Relaxed surfaces of AuBi5Ag6Cs12Cl36 (C2/m)

Miller indices refer to the conventional cell with roughly a = 13.1 Å, b = 22.5 Å, c = 13.1 Å, beta = 110.1°. A slab's termination, or an adsorbate's site, needn't be the most stable one. Unless it was free, the lattice is the bulk crystal's, which may come from another functional.

A (13-1) slab (12 Ag, 2 Au, 10 Bi, 72 Cl and 24 Cs atoms), relaxed in r2SCAN with the first 54 atoms held:
120
Lattice="15.1786 0 0 3.8072 19.8357 0 0 0 28.9912" pbc="T T F"
Cl 1.878 5.498 12.807
Cl 5.714 5.513 12.824
Cl 9.699 11.915 12.774
Cl 13.077 11.916 12.774
Cs 11.387 15.301 12.799
Cs 11.394 2.09 12.932
Cl 3.785 8.735 12.939
Cl 5.757 12.026 12.933
Cl 17.02 12.027 12.932
Cl 7.718 15.316 12.93
Cl 15.067 15.307 12.91
Cl 7.469 2.136 12.986
Cl 15.299 2.121 12.971
Cs 3.789 2.239 13.03
Cl 9.464 5.278 12.988
Cl 13.3 5.268 12.968
Cs 7.768 8.683 12.975
Cs 15.012 8.691 12.969
Cs 3.813 15.341 12.972
Cl 17.125 18.648 13.03
Cl 13.249 18.727 12.976
Cl 9.485 18.765 13.021
Cl 11.397 8.511 13.095
Cl 5.71 18.677 13.083
Ag 15.091 13.05 14.4
Ag 7.685 13.052 14.398
Ag 11.389 6.442 14.54
Ag 3.79 6.57 14.451
Ag 3.895 19.799 14.591
Ag 11.301 19.796 14.593
Cl 3.782 4.502 15.896
Cl 13.276 14.171 15.909
Cs 7.411 4.329 16.017
Cs 15.345 4.321 16.022
Cl 1.878 7.745 16.023
Cl 5.714 7.734 16.003
Cs 11.389 10.774 15.961
Cl 7.709 10.877 16.005
Cl 15.058 10.892 16.02
Cl 5.737 14.122 16.016
Cl 9.5 14.083 15.97
Cl 17.039 14.2 15.961
Cs 15.173 17.507 16.019
Cl 9.422 0.987 16.058
Cl 13.338 0.986 16.059
Cl 11.393 4.278 16.053
Cs 3.784 10.923 16.059
Cl 3.919 17.542 16.081
Cl 11.268 17.533 16.061
Cl 2.101 1.097 16.218
Cl 5.48 1.098 16.217
Cl 9.464 7.5 16.167
Cl 13.3 7.515 16.184
Cs 7.599 17.547 16.193
Cl 13.877 2.994 9.192
Cl 1.964 4.158 9.247
Ag 12.171 15.406 9.178
Cl 13.495 17.337 9.166
Ag 11.535 2.789 9.288
Cl 11.257 13.281 9.332
Ag 3.165 2.118 9.389
Cl 9.201 3.092 9.356
Cl 7.505 19.637 9.519
Cl 5.557 3.246 9.848
Cl 1.893 9.838 9.802
Cl 5.786 9.93 9.807
Cl 3.773 13.186 9.849
Cl 7.681 6.615 9.933
Cs 3.999 6.882 9.949
Cl 9.587 16.563 9.925
Cl 14.8 6.696 10.029
Cs 15.304 12.963 10.003
Cs 7.607 13.086 9.952
Cl 5.726 16.336 10.004
Cl 17.138 16.472 9.988
Cs 7.43 0.033 10.128
Cl 11.718 0.124 10.063
Cl 13.044 10.04 10.087
Cl 9.717 10.053 10.092
Cs 3.84 19.499 10.125
Cs 11.271 6.882 10.154
Bi 3.816 10.96 11.21
Bi 7.544 4.391 11.313
Bi 15.195 4.472 11.26
Au 11.387 10.995 11.409
Bi 7.59 17.482 11.39
Bi 15.272 17.642 11.368
Au 3.791 2.018 17.582
Bi 3.714 15.206 17.623
Bi 11.396 15.366 17.601
Bi 15.162 8.541 17.731
Bi 7.634 8.622 17.678
Bi 11.362 2.053 17.781
Cs 3.908 6.13 18.837
Cl 2.134 2.973 18.904
Cl 5.462 2.96 18.9
Cl 3.46 12.888 18.928
Cs 7.749 12.98 18.863
Cs 15.146 13.349 18.866
Cs 15.053 0.05 18.988
Cs 11.18 6.13 19.042
Cl 15.557 6.316 18.962
Cl 17.027 16.377 19.003
Cl 13.26 16.512 18.987
Cs 11.379 19.762 19.039
Cl 7.498 6.397 19.059
Cl 9.622 9.767 19.143
Cl 9.398 16.286 19.066
Cl 15.213 19.662 19.142
Cl 9.393 3.083 19.184
Cl 13.286 3.175 19.19
Cl 11.48 13.211 19.472
Cl 5.978 9.921 19.635
Ag 12.013 10.894 19.602
Cl 13.215 8.854 19.744
Ag 3.644 10.224 19.703
Cl 7.728 19.567 19.659
Cl 16.48 10.019 19.799
Cl 5.491 15.512 19.825
Ag 6.815 17.442 19.813

A (13-1) slab (12 Ag, 2 Au, 10 Bi, 72 Cl and 24 Cs atoms), relaxed in r2SCAN with the first 66 atoms held:
120
Lattice="15.1786 0 0 3.8072 19.8357 0 0 0 31.5975" pbc="T T F"
Bi 7.598 13.191 12.648
Au 0 0 12.695
Bi 7.589 0 12.695
Bi 3.799 6.636 12.73
Bi 11.388 6.645 12.742
Bi 15.187 13.199 12.659
Cl 1.689 0.967 14.077
Cl 13.489 0.965 14.078
Cs 15.177 4.352 14.102
Cl 9.476 14.384 14.11
Cl 13.312 14.399 14.127
Cl 5.631 1.077 14.235
Cl 9.547 1.076 14.236
Cl 3.679 4.357 14.213
Cl 11.509 4.366 14.233
Cs 3.813 10.976 14.235
Cl 11.383 17.621 14.242
Cs 7.604 4.392 14.275
Cl 5.737 7.699 14.334
Cl 1.86 7.777 14.279
Cl 13.276 7.816 14.324
Cl 7.718 11.007 14.274
Cl 15.067 11.022 14.289
Cs 11.387 11.125 14.333
Cl 5.72 14.154 14.271
Cl 17.062 14.165 14.291
Cs 7.431 17.578 14.272
Cs 15.365 17.57 14.278
Cl 9.5 7.728 14.386
Cl 3.816 17.397 14.398
Ag 3.703 2.1 15.704
Ag 11.476 2.103 15.702
Ag 3.808 15.328 15.844
Ag 11.388 15.457 15.754
Ag 7.685 8.849 15.894
Ag 15.091 8.846 15.896
Cl 1.888 3.222 17.212
Cl 11.379 13.388 17.199
Cl 13.291 3.133 17.273
Cl 9.528 3.172 17.319
Cl 5.651 3.251 17.264
Cs 3.784 6.557 17.322
Cs 7.764 13.207 17.325
Cs 15.009 13.216 17.32
Cl 9.476 16.631 17.326
Cl 13.312 16.621 17.306
Cs 3.808 19.66 17.265
Cl 7.477 19.778 17.324
Cl 15.307 19.763 17.308
Cl 7.709 6.592 17.384
Cl 15.058 6.583 17.365
Cl 5.757 9.872 17.362
Cl 17.02 9.873 17.361
Cl 3.813 13.164 17.356
Cs 11.382 19.809 17.362
Cs 11.389 6.598 17.496
Cl 9.699 9.983 17.521
Cl 13.077 9.984 17.52
Cl 5.72 16.401 17.487
Cl 17.062 16.386 17.47
Bi 7.589 4.313 18.868
Bi 15.179 4.305 18.856
Bi 3.799 10.949 18.903
Au 11.388 10.949 18.903
Bi 7.598 17.594 18.95
Bi 15.187 17.586 18.938
Cl 7.645 5.917 7.921
Ag 7.604 4.243 9.581
Cs 7.464 8.179 10.403
Ag 3.928 11.502 10.629
Cl 6.284 11.668 10.641
Cl 11.424 8.544 10.677
Ag 10.814 10.839 10.71
Cl 16.782 11.937 10.685
Cl 9.582 12.866 10.681
Cl 7.594 2.251 11.032
Cl 3.786 8.819 11.121
Cl 13.178 12.05 11.227
Cs 11.575 15.693 11.233
Cs 3.931 2.225 11.312
Cs 11.238 2.222 11.309
Cl 5.667 5.351 11.32
Cl 1.887 5.48 11.272
Cl 13.281 5.46 11.317
Cs 15.194 8.627 11.31
Cl 7.205 15.435 11.336
Cl 15.31 15.445 11.262
Cl 9.491 18.722 11.259
Cl 13.36 18.778 11.275
Cl 5.467 19.009 11.304
Cl 17.315 19.019 11.304
Cl 9.487 5.383 11.401
Cs 3.712 15.759 11.425
Cl 1.901 5.566 20.196
Cs 11.483 15.027 20.172
Cs 11.372 2.322 20.287
Cl 9.501 5.469 20.325
Cl 13.286 5.489 20.281
Cl 5.721 5.598 20.277
Cs 7.457 8.724 20.285
Cs 15.329 8.727 20.288
Cl 9.728 11.776 20.293
Cl 13.059 11.767 20.293
Cl 17.014 12.007 20.322
Cl 5.704 12.063 20.338
Cl 7.99 15.35 20.261
Cl 15.064 15.34 20.335
Cs 3.621 15.092 20.365
Cl 17.196 18.735 20.371
Cl 7.602 2.13 20.477
Cl 3.794 8.699 20.565
Ag 0.574 0.11 20.887
Cl 15.143 2.405 20.921
Cl 5.613 17.919 20.916
Cl 13.592 18.848 20.913
Cl 8.912 19.118 20.956
Ag 11.267 19.284 20.968
Cs 3.924 2.771 21.195
Ag 3.784 6.706 22.017
Cl 3.743 5.032 23.677

A (001) slab (6 Ag, 1 Au, 5 Bi, 36 Cl and 12 Cs atoms), relaxed in r2SCAN with the first 18 atoms held:
60
Lattice="13.1454 0 0 -6.4898 11.4317 0 0 0 28.7404" pbc="T T F"
Ag 11.043 3.681 12.843
Ag -2.25 11.421 12.843
Ag 4.388 7.538 12.96
Cl 3.248 1.843 14.425
Cl 9.86 1.79 14.373
Cl -0.001 3.735 14.425
Cl -3.311 9.458 14.373
Cs 6.56 11.267 14.361
Cs 6.589 3.743 14.473
Cl 9.909 5.586 14.468
Cl 3.298 5.665 14.469
Cs 0.002 7.578 14.473
Cl -0.034 11.375 14.468
Cl 6.592 7.469 14.575
Cl 3.241 9.42 14.575
Bi 2.188 3.759 16.029
Bi 8.826 7.548 16.029
Bi 2.207 11.401 16.029
Cl 7.746 1.828 8.262
Cl 4.324 3.628 8.332
Cl 1.021 5.551 8.332
Cl 7.585 5.734 8.325
Cl -2.235 7.639 8.262
Cl 1.242 9.427 8.325
Cs 10.768 3.976 8.441
Cs -1.859 11.327 8.441
Cl 11.364 0.222 8.504
Cl -5.417 9.992 8.504
Cs 4.481 7.696 8.709
Bi 6.566 3.716 9.678
Bi -0.01 7.544 9.678
Au 0.103 0.177 9.847
Cl 2.038 0.21 11.17
Cl -0.824 1.876 11.17
Cs 2.295 3.942 11.316
Cs 8.692 7.587 11.261
Cs 2.307 11.304 11.261
Cl 5.445 1.809 11.416
Cl 8.832 3.648 11.404
Cl -1.115 5.628 11.416
Cl -1.188 9.481 11.404
Cl 5.507 5.58 11.47
Cl 2.133 7.544 11.47
Cl 5.492 9.433 11.588
Cs 10.925 3.683 17.345
Cs -2.191 11.319 17.345
Cl 10.97 0.127 17.402
Cl 1.013 1.74 17.446
Cl 7.685 2.124 17.436
Cl -1.947 7.732 17.436
Cl -5.305 9.602 17.402
Cl 4.161 3.43 17.95
Cl 0.928 5.311 17.95
Ag 6.361 4.354 18.061
Ag 0.646 7.681 18.061
Cl 8.076 5.986 18.259
Cl 1.219 9.978 18.259
Cs 4.838 8.31 18.566
Ag 0.12 0.207 19.141
Cl 6.002 10.309 20.923

A (010) slab (6 Ag, 1 Au, 5 Bi, 36 Cl and 12 Cs atoms), relaxed in r2SCAN with the first 28 atoms held:
60
Lattice="13.2281 0 0 -4.5292 12.4387 0 0 0 27.6814" pbc="T T F"
Cl 1.038 1.578 11.799
Cl 7.661 10.861 11.799
Cl 3.199 4.658 11.858
Cl 5.5 7.78 11.858
Cl 9.813 4.658 12.004
Cl -1.114 7.78 12.004
Cl 7.652 1.578 12.063
Cl 1.047 10.861 12.063
Bi 0 0 13.767
Cl 10.929 1.461 13.849
Cs -0.064 4.663 13.8
Bi 4.349 6.219 13.782
Cs 8.763 7.776 13.8
Cl -2.23 10.978 13.849
Ag 8.738 3.033 13.942
Cl 6.508 4.563 13.871
Cl 2.191 7.875 13.871
Ag -0.039 9.405 13.942
Cs 4.35 1.581 13.965
Cs 4.348 10.857 13.965
Cl 0.961 1.62 15.649
Cl 7.738 10.819 15.649
Cl 9.841 4.615 15.731
Cl 3.158 4.765 15.672
Cl 5.541 7.674 15.672
Cl -1.142 7.823 15.731
Cl 7.582 1.385 15.925
Cl 1.117 11.054 15.925
Cl 7.736 1.621 8.236
Cl 9.828 4.607 8.214
Cl -1.129 7.832 8.214
Cl 0.963 10.818 8.236
Bi 6.614 0 9.872
Cl 4.307 1.599 9.909
Cl 0.029 4.603 9.881
Bi -2.265 6.219 9.862
Cl 8.67 7.836 9.881
Cl 4.392 10.84 9.909
Ag 2.177 3.109 10.043
Ag 6.521 9.33 10.043
Cs 10.756 1.731 10.223
Cs 6.794 4.505 10.216
Cs 1.905 7.934 10.216
Cs -2.057 10.707 10.223
Cs 10.762 1.552 17.541
Cs 6.638 4.432 17.539
Cs 2.061 8.007 17.539
Cs -2.064 10.886 17.541
Au 6.614 0 17.578
Ag 2.013 3.211 17.641
Ag 6.686 9.227 17.641
Cl 3.976 1.834 17.833
Cl -0.01 4.617 17.764
Cl 8.709 7.821 17.764
Cl 4.723 10.604 17.833
Bi -2.265 6.219 17.853
Cl 7.561 1.359 19.187
Cl 1.138 11.08 19.187
Cl 9.802 4.584 19.475
Cl -1.104 7.855 19.475
